Relaxed structures from a DFT study of interstitial N at the 1/2⟨110⟩ edge dislocation in Cu (Fm-3m)

They can include metastable forms and reference structures, such as a clean host or a free molecule. Learned potentials proposed many of the starting structures, and made any amorphous part.

The defect in the dipole's cell (Cu744N), relaxed in PBEsol with the first 498 atoms held:
745
Lattice="39.2928 0 0 0.0652 24.6673 2.1821 0 0 8.7284" pbc="T T T"
Cu 5.089 1.185 0.643
Cu 7.713 1.241 0.63
Cu 12.999 1.242 0.629
Cu 15.63 1.194 0.639
Cu 10.354 1.254 0.627
Cu 18.799 7.198 0.646
Cu 36.534 0.855 0.705
Cu 20.872 0.974 0.684
Cu 39.145 0.963 0.687
Cu 2.47 1.083 0.664
Cu 18.251 1.096 0.66
Cu 4.413 7.314 0.707
Cu 16.393 7.328 0.745
Cu 6.801 7.376 0.841
Cu 14.007 7.36 0.882
Cu 9.194 7.347 0.952
Cu 11.606 7.337 0.968
Cu 11.69 3.262 1.247
Cu 1.09 3.043 1.344
Cu 19.637 3.057 1.338
Cu 3.714 3.163 1.313
Cu 6.355 3.248 1.277
Cu 14.358 3.248 1.267
Cu 17.007 3.177 1.303
Cu 9.016 3.266 1.251
Cu 25.071 9.005 1.345
Cu 32.524 8.962 1.328
Cu 35.009 8.998 1.342
Cu 35.184 2.846 1.381
Cu 22.25 2.94 1.364
Cu 37.776 2.931 1.367
Cu 22.6 9.085 1.366
Cu 37.483 9.075 1.36
Cu 0.648 9.191 1.385
Cu 20.147 9.207 1.397
Cu 3.089 9.328 1.43
Cu 17.708 9.346 1.448
Cu 5.526 9.432 1.498
Cu 15.269 9.433 1.52
Cu 0.508 15.44 1.487
Cu 2.964 15.559 1.514
Cu 5.437 15.64 1.531
Cu 15.375 15.643 1.532
Cu 17.848 15.568 1.511
Cu 7.921 15.679 1.546
Cu 12.893 15.679 1.548
Cu 10.399 9.442 1.607
Cu 12.832 9.444 1.587
Cu 7.966 9.455 1.571
Cu 10.407 15.689 1.554
Cu 10.356 5.27 1.825
Cu 13.034 5.269 1.841
Cu 4.961 5.233 1.935
Cu 15.742 5.24 1.909
Cu 7.671 5.276 1.856
Cu 21.044 5.02 2.031
Cu 38.989 5.01 2.039
Cu 2.3 5.124 2.001
Cu 18.425 5.138 1.986
Cu 28.745 4.833 2.072
Cu 31.298 4.831 2.073
Cu 23.625 4.925 2.056
Cu 26.189 4.862 2.068
Cu 33.853 4.858 2.071
Cu 36.414 4.918 2.061
Cu 36.209 11.102 2.103
Cu 21.429 11.22 2.137
Cu 38.665 11.208 2.132
Cu 1.818 11.341 2.164
Cu 18.982 11.357 2.171
Cu 4.266 11.46 2.203
Cu 6.72 11.522 2.248
Cu 16.533 11.468 2.212
Cu 37.963 23.549 2.213
Cu 1.288 23.669 2.191
Cu 19.561 23.681 2.189
Cu 3.9 23.779 2.171
Cu 16.947 23.789 2.17
Cu 6.506 23.856 2.16
Cu 9.114 23.892 2.158
Cu 11.727 23.894 2.159
Cu 14.338 23.862 2.16
Cu 9.175 11.532 2.286
Cu 11.625 11.528 2.291
Cu 14.078 11.518 2.26
Cu 1.626 17.575 2.27
Cu 4.123 17.67 2.273
Cu 6.636 17.729 2.274
Cu 14.188 17.732 2.275
Cu 16.699 17.677 2.273
Cu 9.154 17.755 2.276
Cu 11.671 17.755 2.277
Cu 3.779 1.138 2.835
Cu 6.399 1.22 2.817
Cu 14.316 1.224 2.814
Cu 16.941 1.15 2.831
Cu 9.031 1.251 2.81
Cu 11.678 1.251 2.809
Cu 24.998 6.94 2.784
Cu 27.512 6.899 2.781
Cu 30.03 6.886 2.78
Cu 32.547 6.896 2.782
Cu 35.064 6.934 2.784
Cu 22.495 7.017 2.787
Cu 37.572 7.008 2.784
Cu 0.765 7.115 2.794
Cu 20.02 7.13 2.805
Cu 3.209 7.248 2.841
Cu 37.838 0.906 2.879
Cu 1.16 1.023 2.858
Cu 19.562 1.036 2.854
Cu 17.591 7.269 2.869
Cu 37.408 13.226 2.871
Cu 0.561 13.357 2.907
Cu 3.01 13.484 2.937
Cu 17.794 13.494 2.938
Cu 5.608 7.36 2.953
Cu 15.2 7.36 2.996
Cu 5.47 13.57 2.965
Cu 7.936 13.607 2.993
Cu 10.403 13.612 3.007
Cu 12.869 13.604 2.997
Cu 15.334 13.572 2.97
Cu 0.148 19.567 3.039
Cu 2.738 19.674 3.008
Cu 18.099 19.684 3.009
Cu 5.306 19.753 2.991
Cu 7.864 19.8 2.985
Cu 10.417 19.815 2.985
Cu 12.971 19.803 2.987
Cu 15.529 19.76 2.993
Cu 12.81 7.347 3.118
Cu 7.995 7.365 3.088
Cu 10.399 7.336 3.155
Cu 7.683 3.263 3.444
Cu 10.353 3.264 3.428
Cu 13.026 3.259 3.437
Cu 20.946 2.996 3.534
Cu 39.077 2.984 3.539
Cu 2.4 3.104 3.512
Cu 18.324 3.12 3.504
Cu 5.032 3.214 3.477
Cu 15.685 3.222 3.467
Cu 23.833 9.04 3.537
Cu 33.767 8.975 3.517
Cu 36.248 9.031 3.533
Cu 33.891 2.817 3.567
Cu 23.549 2.892 3.555
Cu 36.479 2.884 3.558
Cu 21.371 9.142 3.562
Cu 38.715 9.129 3.553
Cu 1.87 9.259 3.587
Cu 18.926 9.278 3.602
Cu 4.307 9.389 3.643
Cu 38.58 15.371 3.648
Cu 14.05 9.445 3.74
Cu 16.489 9.4 3.664
Cu 6.747 9.452 3.719
Cu 1.733 15.503 3.684
Cu 19.077 15.513 3.68
Cu 4.199 15.605 3.705
Cu 16.613 15.611 3.704
Cu 6.678 15.664 3.721
Cu 9.164 15.687 3.733
Cu 11.65 15.686 3.735
Cu 14.135 15.665 3.723
Cu 1.356 21.648 3.703
Cu 3.956 21.751 3.683
Cu 6.545 21.821 3.673
Cu 14.296 21.827 3.674
Cu 16.885 21.76 3.683
Cu 9.128 21.856 3.671
Cu 11.711 21.858 3.672
Cu 9.183 9.448 3.778
Cu 11.615 9.441 3.786
Cu 9.018 5.274 4.016
Cu 11.693 5.269 4.009
Cu 17.093 5.196 4.133
Cu 6.315 5.265 4.074
Cu 14.385 5.262 4.051
Cu 24.909 4.889 4.246
Cu 35.132 4.884 4.25
Cu 22.338 4.968 4.228
Cu 37.699 4.961 4.234
Cu 0.993 5.065 4.204
Cu 19.741 5.077 4.194
Cu 3.622 5.183 4.154
Cu 27.468 4.844 4.253
Cu 30.021 4.828 4.255
Cu 32.575 4.841 4.255
Cu 37.438 11.149 4.3
Cu 0.595 11.273 4.329
Cu 20.205 11.288 4.336
Cu 5.203 23.822 4.347
Cu 15.642 23.831 4.346
Cu 7.809 23.879 4.34
Cu 10.42 23.897 4.341
Cu 13.033 23.882 4.341
Cu 3.041 11.406 4.365
Cu 17.758 11.419 4.373
Cu 5.492 11.499 4.407
Cu 15.305 11.501 4.418
Cu 0.389 17.517 4.444
Cu 39.272 23.609 4.384
Cu 2.595 23.727 4.363
Cu 18.253 23.739 4.361
Cu 7.948 11.531 4.452
Cu 10.4 11.53 4.475
Cu 12.851 11.526 4.461
Cu 2.872 17.626 4.455
Cu 17.949 17.636 4.453
Cu 5.379 17.704 4.455
Cu 7.895 17.745 4.457
Cu 12.93 17.747 4.459
Cu 15.445 17.709 4.456
Cu 10.413 17.758 4.459
Cu 20.872 0.974 5.048
Cu 2.47 1.083 5.029
Cu 18.251 1.096 5.024
Cu 5.089 1.185 5.007
Cu 7.713 1.241 4.994
Cu 12.999 1.242 4.993
Cu 15.63 1.194 5.003
Cu 10.354 1.254 4.991
Cu 26.254 6.915 4.964
Cu 28.771 6.889 4.962
Cu 31.288 6.888 4.963
Cu 33.806 6.911 4.966
Cu 23.744 6.974 4.967
Cu 36.32 6.966 4.966
Cu 21.253 7.069 4.975
Cu 38.819 7.058 4.969
Cu 1.993 7.179 4.992
Cu 18.799 7.198 5.011
Cu 36.534 0.855 5.07
Cu 39.145 0.963 5.051
Cu 4.413 7.314 5.071
Cu 16.393 7.328 5.109
Cu 38.631 13.289 5.072
Cu 1.784 13.423 5.105
Cu 19.02 13.436 5.105
Cu 4.239 13.533 5.133
Cu 16.565 13.54 5.136
Cu 6.801 7.376 5.206
Cu 14.007 7.36 5.246
Cu 6.703 13.594 5.162
Cu 9.17 13.612 5.185
Cu 11.636 13.61 5.187
Cu 14.101 13.593 5.167
Cu 1.447 19.623 5.204
Cu 4.023 19.717 5.18
Cu 16.812 19.727 5.182
Cu 6.586 19.781 5.169
Cu 9.141 19.811 5.166
Cu 11.694 19.812 5.167
Cu 14.249 19.785 5.171
Cu 9.194 7.347 5.316
Cu 11.606 7.337 5.332
Cu 6.355 3.248 5.641
Cu 14.358 3.248 5.632
Cu 9.016 3.266 5.615
Cu 11.69 3.262 5.612
Cu 35.184 2.846 5.746
Cu 22.25 2.94 5.728
Cu 37.776 2.931 5.731
Cu 1.09 3.043 5.708
Cu 19.637 3.057 5.702
Cu 3.714 3.163 5.677
Cu 17.007 3.177 5.668
Cu 25.071 9.005 5.709
Cu 32.524 8.962 5.692
Cu 35.009 8.998 5.707
Cu 22.6 9.085 5.73
Cu 37.483 9.075 5.724
Cu 0.648 9.191 5.75
Cu 20.147 9.207 5.761
Cu 3.089 9.328 5.794
Cu 17.708 9.346 5.812
Cu 5.526 9.432 5.862
Cu 15.269 9.433 5.884
Cu 7.966 9.455 5.936
Cu 0.508 15.44 5.851
Cu 2.964 15.559 5.878
Cu 5.437 15.64 5.896
Cu 15.375 15.643 5.896
Cu 17.848 15.568 5.875
Cu 7.921 15.679 5.91
Cu 10.407 15.689 5.918
Cu 12.893 15.679 5.912
Cu 39.343 21.589 5.898
Cu 2.658 21.703 5.874
Cu 18.184 21.713 5.874
Cu 5.251 21.791 5.859
Cu 7.837 21.843 5.854
Cu 13.003 21.847 5.855
Cu 15.589 21.798 5.86
Cu 10.42 21.861 5.854
Cu 10.399 9.442 5.971
Cu 12.832 9.444 5.951
Cu 7.671 5.276 6.22
Cu 10.356 5.27 6.189
Cu 13.034 5.268 6.205
Cu 18.425 5.138 6.35
Cu 4.961 5.233 6.299
Cu 15.742 5.24 6.273
Cu 28.745 4.833 6.436
Cu 31.298 4.831 6.437
Cu 23.625 4.925 6.421
Cu 26.189 4.862 6.432
Cu 33.853 4.858 6.435
Cu 36.414 4.918 6.425
Cu 21.044 5.02 6.395
Cu 38.989 5.01 6.403
Cu 2.3 5.124 6.365
Cu 36.209 11.102 6.468
Cu 21.429 11.22 6.501
Cu 38.665 11.208 6.496
Cu 1.818 11.341 6.528
Cu 18.982 11.357 6.535
Cu 3.9 23.779 6.536
Cu 16.947 23.789 6.534
Cu 6.506 23.856 6.524
Cu 9.114 23.892 6.523
Cu 11.727 23.894 6.523
Cu 14.338 23.862 6.525
Cu 4.266 11.46 6.567
Cu 6.72 11.522 6.612
Cu 9.175 11.532 6.65
Cu 14.078 11.518 6.624
Cu 16.533 11.468 6.577
Cu 1.626 17.575 6.634
Cu 4.123 17.67 6.637
Cu 6.636 17.729 6.638
Cu 14.188 17.732 6.639
Cu 16.699 17.677 6.637
Cu 9.154 17.755 6.641
Cu 11.671 17.755 6.642
Cu 37.963 23.549 6.577
Cu 1.288 23.669 6.555
Cu 19.561 23.681 6.553
Cu 11.625 11.528 6.655
Cu 24.998 6.94 7.148
Cu 27.512 6.899 7.145
Cu 30.03 6.886 7.144
Cu 32.547 6.896 7.146
Cu 35.064 6.934 7.148
Cu 37.572 7.008 7.148
Cu 37.838 0.906 7.243
Cu 1.16 1.023 7.222
Cu 19.562 1.036 7.218
Cu 3.779 1.138 7.199
Cu 6.399 1.22 7.181
Cu 14.316 1.224 7.178
Cu 16.941 1.15 7.195
Cu 9.031 1.251 7.173
Cu 11.678 1.251 7.173
Cu 22.495 7.017 7.151
Cu 0.765 7.115 7.157
Cu 20.02 7.13 7.168
Cu 3.209 7.248 7.204
Cu 17.591 7.269 7.233
Cu 37.408 13.226 7.235
Cu 5.608 7.36 7.316
Cu 0.561 13.357 7.271
Cu 3.01 13.484 7.302
Cu 17.794 13.494 7.303
Cu 5.47 13.57 7.33
Cu 15.334 13.572 7.334
Cu 7.864 19.8 7.349
Cu 10.417 19.815 7.349
Cu 15.2 7.36 7.36
Cu 7.936 13.607 7.357
Cu 10.403 13.612 7.371
Cu 12.869 13.604 7.362
Cu 0.148 19.567 7.403
Cu 2.738 19.674 7.372
Cu 18.099 19.684 7.374
Cu 5.306 19.753 7.355
Cu 12.971 19.803 7.351
Cu 15.529 19.76 7.357
Cu 10.399 7.336 7.519
Cu 12.809 7.347 7.482
Cu 7.995 7.365 7.452
Cu 5.032 3.214 7.841
Cu 15.685 3.222 7.83
Cu 7.683 3.263 7.808
Cu 10.353 3.264 7.792
Cu 13.026 3.259 7.801
Cu 33.891 2.817 7.931
Cu 23.549 2.892 7.919
Cu 36.479 2.884 7.921
Cu 20.946 2.996 7.898
Cu 39.077 2.984 7.902
Cu 2.4 3.104 7.875
Cu 18.324 3.12 7.868
Cu 23.833 9.04 7.901
Cu 33.767 8.975 7.881
Cu 36.248 9.031 7.896
Cu 21.371 9.142 7.926
Cu 38.715 9.129 7.917
Cu 1.87 9.259 7.951
Cu 18.926 9.278 7.965
Cu 4.307 9.389 8.007
Cu 16.489 9.4 8.028
Cu 38.58 15.371 8.013
Cu 1.733 15.503 8.049
Cu 19.077 15.513 8.045
Cu 3.956 21.751 8.048
Cu 6.545 21.821 8.037
Cu 14.296 21.827 8.038
Cu 16.885 21.76 8.048
Cu 9.128 21.856 8.036
Cu 11.711 21.858 8.036
Cu 9.183 9.448 8.142
Cu 14.05 9.445 8.104
Cu 6.747 9.452 8.083
Cu 4.199 15.605 8.07
Cu 16.613 15.611 8.069
Cu 6.678 15.664 8.086
Cu 9.164 15.687 8.098
Cu 11.65 15.686 8.099
Cu 14.135 15.665 8.088
Cu 1.356 21.648 8.067
Cu 11.615 9.441 8.15
Cu 6.315 5.265 8.438
Cu 9.018 5.274 8.38
Cu 11.693 5.269 8.373
Cu 14.385 5.262 8.414
Cu 3.622 5.183 8.518
Cu 17.093 5.196 8.497
Cu 27.468 4.844 8.616
Cu 30.021 4.828 8.618
Cu 32.575 4.841 8.619
Cu 24.909 4.889 8.609
Cu 35.132 4.884 8.613
Cu 22.338 4.968 8.592
Cu 37.699 4.961 8.597
Cu 0.993 5.065 8.568
Cu 19.741 5.077 8.558
Cu 37.438 11.149 8.663
Cu 0.595 11.273 8.693
Cu 20.205 11.288 8.699
Cu 3.041 11.406 8.729
Cu 17.758 11.419 8.737
Cu 39.272 23.609 8.749
Cu 2.595 23.727 8.727
Cu 18.253 23.739 8.725
Cu 5.203 23.822 8.711
Cu 15.642 23.831 8.711
Cu 7.809 23.879 8.705
Cu 10.42 23.897 8.706
Cu 13.033 23.882 8.706
Cu 5.492 11.499 8.771
Cu 7.948 11.531 8.816
Cu 10.4 11.53 8.839
Cu 12.851 11.526 8.825
Cu 15.305 11.501 8.782
Cu 0.389 17.517 8.809
Cu 2.872 17.626 8.82
Cu 17.949 17.636 8.818
Cu 5.379 17.704 8.82
Cu 7.895 17.745 8.822
Cu 12.93 17.747 8.823
Cu 15.445 17.709 8.821
Cu 10.413 17.758 8.824
Cu 26.254 6.915 9.328
Cu 28.771 6.889 9.326
Cu 31.288 6.888 9.327
Cu 33.806 6.911 9.329
Cu 23.744 6.974 9.331
Cu 36.32 6.966 9.33
Cu 21.253 7.069 9.338
Cu 38.819 7.058 9.332
Cu 1.993 7.179 9.356
Cu 38.631 13.289 9.437
Cu 1.784 13.423 9.47
Cu 19.02 13.436 9.47
Cu 4.239 13.533 9.498
Cu 16.565 13.54 9.501
Cu 6.703 13.594 9.527
Cu 9.17 13.612 9.549
Cu 14.101 13.593 9.532
Cu 4.023 19.717 9.545
Cu 16.812 19.727 9.546
Cu 6.586 19.781 9.534
Cu 9.141 19.811 9.531
Cu 11.694 19.812 9.532
Cu 14.249 19.785 9.536
Cu 11.636 13.61 9.552
Cu 1.447 19.623 9.568
Cu 2.658 21.703 10.239
Cu 18.184 21.713 10.239
Cu 5.251 21.791 10.224
Cu 7.837 21.843 10.218
Cu 13.003 21.847 10.22
Cu 15.589 21.798 10.224
Cu 10.42 21.861 10.219
Cu 39.343 21.589 10.263
Cu 26.097 0.79 0.709
Cu 28.707 0.75 0.71
Cu 31.319 0.751 0.712
Cu 33.927 0.784 0.714
Cu 23.487 0.866 0.702
Cu 27.552 8.962 1.33
Cu 30.038 8.951 1.323
Cu 27.434 2.802 1.382
Cu 30.015 2.784 1.383
Cu 32.597 2.798 1.385
Cu 24.847 2.853 1.377
Cu 25.169 15.206 1.36
Cu 34.926 15.204 1.374
Cu 22.737 15.312 1.432
Cu 37.363 15.303 1.44
Cu 20.3 15.449 1.48
Cu 28.846 17.289 1.897
Cu 31.269 17.291 1.918
Cu 26.432 17.272 1.992
Cu 33.661 17.262 2.034
Cu 26.345 11.046 2.077
Cu 28.812 11.027 2.055
Cu 31.279 11.026 2.055
Cu 33.745 11.045 2.076
Cu 23.881 11.109 2.106
Cu 24.051 17.328 2.144
Cu 36.046 17.32 2.164
Cu 21.642 17.46 2.233
Cu 38.459 17.451 2.244
Cu 27.429 23.406 2.232
Cu 30.079 23.389 2.237
Cu 32.722 23.403 2.24
Cu 24.8 23.462 2.228
Cu 35.35 23.455 2.238
Cu 22.177 23.563 2.214
Cu 19.188 17.585 2.265
Cu 25.137 13.139 2.825
Cu 27.595 13.097 2.788
Cu 30.052 13.096 2.77
Cu 32.503 13.109 2.786
Cu 34.959 13.134 2.829
Cu 30.011 0.749 2.892
Cu 24.79 0.827 2.891
Cu 27.402 0.768 2.891
Cu 32.626 0.768 2.897
Cu 35.231 0.816 2.893
Cu 22.18 0.918 2.876
Cu 22.686 13.233 2.868
Cu 20.242 13.369 2.907
Cu 20.682 19.579 3.04
Cu 25.954 19.388 3.129
Cu 28.718 19.428 3.141
Cu 23.303 19.461 3.091
Cu 36.819 19.451 3.091
Cu 31.478 19.377 3.194
Cu 34.144 19.374 3.169
Cu 26.31 8.977 3.518
Cu 28.795 8.953 3.506
Cu 31.282 8.952 3.505
Cu 26.382 15.173 3.507
Cu 28.838 15.156 3.464
Cu 31.276 15.188 3.465
Cu 33.713 15.183 3.518
Cu 26.142 2.823 3.564
Cu 28.725 2.788 3.566
Cu 31.306 2.787 3.567
Cu 23.946 15.248 3.581
Cu 36.147 15.244 3.592
Cu 21.517 15.379 3.641
Cu 22.096 21.541 3.733
Cu 38.037 21.529 3.733
Cu 19.483 21.661 3.704
Cu 24.724 21.44 3.762
Cu 27.362 21.405 3.778
Cu 30.109 21.395 3.797
Cu 32.768 21.386 3.795
Cu 35.412 21.426 3.77
Cu 27.583 17.184 4.104
Cu 30.093 17.257 4.069
Cu 27.578 11.025 4.248
Cu 30.046 11.017 4.236
Cu 32.512 11.032 4.245
Cu 32.477 17.277 4.156
Cu 25.112 11.071 4.273
Cu 34.977 11.068 4.272
Cu 22.654 11.16 4.304
Cu 25.225 17.285 4.264
Cu 34.856 17.276 4.283
Cu 22.843 17.39 4.379
Cu 37.248 17.383 4.395
Cu 20.418 17.527 4.437
Cu 26.106 23.438 4.418
Cu 28.751 23.39 4.416
Cu 31.41 23.402 4.426
Cu 34.038 23.424 4.425
Cu 23.487 23.509 4.406
Cu 36.657 23.498 4.408
Cu 20.868 23.622 4.384
N 28.779 18.48 4.825
Cu 26.367 13.109 4.988
Cu 28.824 13.087 4.958
Cu 31.276 13.099 4.956
Cu 33.729 13.117 4.988
Cu 23.914 13.182 5.03
Cu 36.183 13.174 5.033
Cu 28.707 0.749 5.075
Cu 26.098 0.788 5.074
Cu 31.316 0.75 5.077
Cu 33.933 0.792 5.082
Cu 23.484 0.87 5.068
Cu 21.466 13.3 5.071
Cu 21.988 19.521 5.246
Cu 38.138 19.508 5.243
Cu 19.386 19.635 5.205
Cu 24.631 19.423 5.309
Cu 35.488 19.405 5.312
Cu 27.209 19.416 5.392
Cu 32.817 19.375 5.385
Cu 30.27 19.444 5.47
Cu 30.056 15.17 5.643
Cu 27.434 2.8 5.747
Cu 30.015 2.782 5.748
Cu 32.596 2.798 5.749
Cu 24.848 2.853 5.742
Cu 30.038 8.949 5.688
Cu 27.552 8.96 5.695
Cu 25.174 15.207 5.728
Cu 27.613 15.156 5.671
Cu 32.488 15.182 5.668
Cu 34.926 15.205 5.737
Cu 22.738 15.312 5.796
Cu 37.363 15.303 5.805
Cu 20.3 15.449 5.845
Cu 23.399 21.491 5.933
Cu 36.73 21.473 5.933
Cu 20.785 21.602 5.9
Cu 26.024 21.427 5.971
Cu 28.73 21.382 5.973
Cu 31.48 21.418 6.003
Cu 34.107 21.406 5.97
Cu 28.847 17.249 6.344
Cu 31.285 17.273 6.316
Cu 26.345 11.046 6.444
Cu 28.811 11.022 6.423
Cu 31.277 11.025 6.421
Cu 33.745 11.044 6.44
Cu 26.422 17.25 6.398
Cu 33.666 17.267 6.398
Cu 23.882 11.11 6.47
Cu 24.046 17.331 6.508
Cu 36.047 17.32 6.529
Cu 21.642 17.461 6.598
Cu 38.459 17.451 6.608
Cu 19.189 17.585 6.63
Cu 27.43 23.406 6.595
Cu 30.077 23.389 6.597
Cu 32.741 23.421 6.617
Cu 24.789 23.472 6.6
Cu 35.355 23.46 6.602
Cu 22.173 23.567 6.579
Cu 30.048 13.102 7.137
Cu 22.178 0.919 7.242
Cu 25.142 13.142 7.192
Cu 27.597 13.104 7.156
Cu 32.5 13.107 7.152
Cu 34.957 13.136 7.193
Cu 22.689 13.235 7.233
Cu 30.013 0.745 7.257
Cu 24.793 0.822 7.252
Cu 27.402 0.764 7.256
Cu 32.623 0.762 7.259
Cu 35.234 0.818 7.261
Cu 20.243 13.369 7.27
Cu 20.68 19.58 7.404
Cu 34.145 19.378 7.536
Cu 23.305 19.465 7.457
Cu 36.821 19.452 7.456
Cu 25.992 19.386 7.552
Cu 28.737 19.38 7.62
Cu 31.472 19.372 7.623
Cu 28.835 15.199 7.834
Cu 31.268 15.188 7.833
Cu 26.142 2.822 7.927
Cu 28.725 2.787 7.929
Cu 31.306 2.786 7.931
Cu 26.31 8.979 7.884
Cu 28.794 8.954 7.873
Cu 31.281 8.953 7.871
Cu 26.398 15.188 7.882
Cu 33.707 15.184 7.881
Cu 23.955 15.252 7.944
Cu 36.144 15.245 7.956
Cu 21.521 15.38 8.005
Cu 24.717 21.44 8.134
Cu 27.39 21.384 8.136
Cu 30.088 21.375 8.146
Cu 35.416 21.429 8.135
Cu 22.094 21.543 8.098
Cu 38.038 21.53 8.098
Cu 19.483 21.661 8.069
Cu 32.784 21.392 8.173
Cu 27.636 17.287 8.509
Cu 30.062 17.304 8.467
Cu 32.471 17.269 8.522
Cu 27.578 11.034 8.614
Cu 30.044 11.025 8.601
Cu 32.511 11.033 8.611
Cu 25.113 11.075 8.639
Cu 34.978 11.065 8.635
Cu 25.243 17.282 8.623
Cu 34.853 17.277 8.649
Cu 22.653 11.158 8.667
Cu 22.853 17.391 8.744
Cu 20.866 23.623 8.749
Cu 37.247 17.383 8.759
Cu 20.422 17.526 8.801
Cu 26.115 23.424 8.777
Cu 28.754 23.387 8.782
Cu 31.401 23.388 8.784
Cu 34.047 23.43 8.793
Cu 23.483 23.512 8.772
Cu 36.66 23.5 8.774
Cu 28.823 13.113 9.321
Cu 31.274 13.108 9.321
Cu 26.369 13.123 9.354
Cu 33.731 13.113 9.352
Cu 23.911 13.179 9.393
Cu 36.184 13.174 9.397
Cu 21.465 13.3 9.434
Cu 21.987 19.52 9.608
Cu 38.139 19.509 9.608
Cu 19.386 19.635 9.569
Cu 24.638 19.412 9.668
Cu 27.363 19.378 9.74
Cu 35.487 19.405 9.675
Cu 30.093 19.375 9.771
Cu 32.799 19.366 9.752
Cu 27.614 15.187 10.039
Cu 30.054 15.191 10.012
Cu 32.491 15.179 10.03
Cu 26.053 21.402 10.311
Cu 28.737 21.382 10.33
Cu 31.427 21.377 10.337
Cu 34.096 21.397 10.335
Cu 23.407 21.483 10.297
Cu 36.727 21.472 10.298
Cu 20.788 21.601 10.264
